Relaxed crystal structures

Pd2Au2PbSb3 (Imm2), relaxed in r2SCAN:
{"group": "Imm2", "cell": {"a": 4.281, "b": 11.268, "c": 7.461}, "sites": [["Pd", "4d", 0, 0.1274, 0], ["Au", "4d", 0, 0.374, 0.0399], ["Pb", "2a", 0, 0, 0.334], ["Sb", "2b", 0, 0.5, 0.3693], ["Sb", "4d", 0, 0.2666, 0.6855]]}

Ti3Ru2PdSb3 (Imm2), relaxed in r2SCAN:
{"group": "Imm2", "cell": {"a": 4.352, "b": 12.963, "c": 6.147}, "sites": [["Pd", "2a", 0, 0, 0], ["Ru", "4d", 0, 0.3342, -0.0066], ["Sb", "2b", 0, 0.5, 0.2469], ["Sb", "4d", 0, 0.1691, 0.2486], ["Ti", "2b", 0, 0.5, 0.7593], ["Ti", "4d", 0, 0.1701, 0.74]]}

Ti2VRu2PdSb3 (Imm2), no spin, relaxed in r2SCAN:
{"group": "Imm2", "cell": {"a": 4.334, "b": 12.894, "c": 6.089}, "sites": [["Pd", "2a", 0, 0, 0], ["Ru", "4d", 0, 0.3405, -0.0224], ["Sb", "2b", 0, 0.5, 0.2462], ["Sb", "4d", 0, 0.1719, 0.2323], ["V", "2b", 0, 0.5, 0.7529], ["Ti", "4d", 0, 0.1692, 0.7288]]}

Ti3Co2PdSb3 (Imm2), relaxed in r2SCAN:
{"group": "Imm2", "cell": {"a": 4.217, "b": 12.61, "c": 6.003}, "sites": [["Pd", "2a", 0, 0, 0], ["Co", "4d", 0, 0.3321, -0.005], ["Sb", "2b", 0, 0.5, 0.2326], ["Sb", "4d", 0, 0.172, 0.2551], ["Ti", "2b", 0, 0.5, 0.7621], ["Ti", "4d", 0, 0.1712, 0.7405]]}

Ti5PdSb2 (P-4m2), relaxed in r2SCAN:
{"group": "P-4m2", "cell": {"a": 5.181, "c": 5.15}, "sites": [["Pd", "1a", 0, 0, 0], ["Ti", "1d", 0, 0, 0.5], ["Sb", "2g", 0, 0.5, 0.7354], ["Ti", "4k", 0.2554, 0.5, 0.2507]]}

TiV4PdSb2 (P-4m2), relaxed in r2SCAN:
{"group": "P-4m2", "cell": {"a": 5.015, "c": 5.078}, "sites": [["Pd", "1a", 0, 0, 0], ["Ti", "1d", 0, 0, 0.5], ["Sb", "2g", 0, 0.5, 0.757], ["V", "4k", 0.2481, 0.5, 0.2658]]}

Ti6PdSb2 (P-62m), relaxed in r2SCAN:
{"group": "P-62m", "cell": {"a": 7.352, "c": 3.465}, "sites": [["Ti", "3f", 0.2524, 0, 0], ["Ti", "3g", 0.5982, 0, 0.5], ["Pd", "1b", 0, 0, 0.5], ["Sb", "2c", "1/3", "2/3", 0]]}

Ti6PdSb2 (P-62m), relaxed in PBEsol:
{"group": "P-62m", "cell": {"a": 7.306, "c": 3.419}, "sites": [["Ti", "3f", 0.2538, 0, 0], ["Ti", "3g", 0.5999, 0, 0.5], ["Pd", "1b", 0, 0, 0.5], ["Sb", "2c", "1/3", "2/3", 0]]}
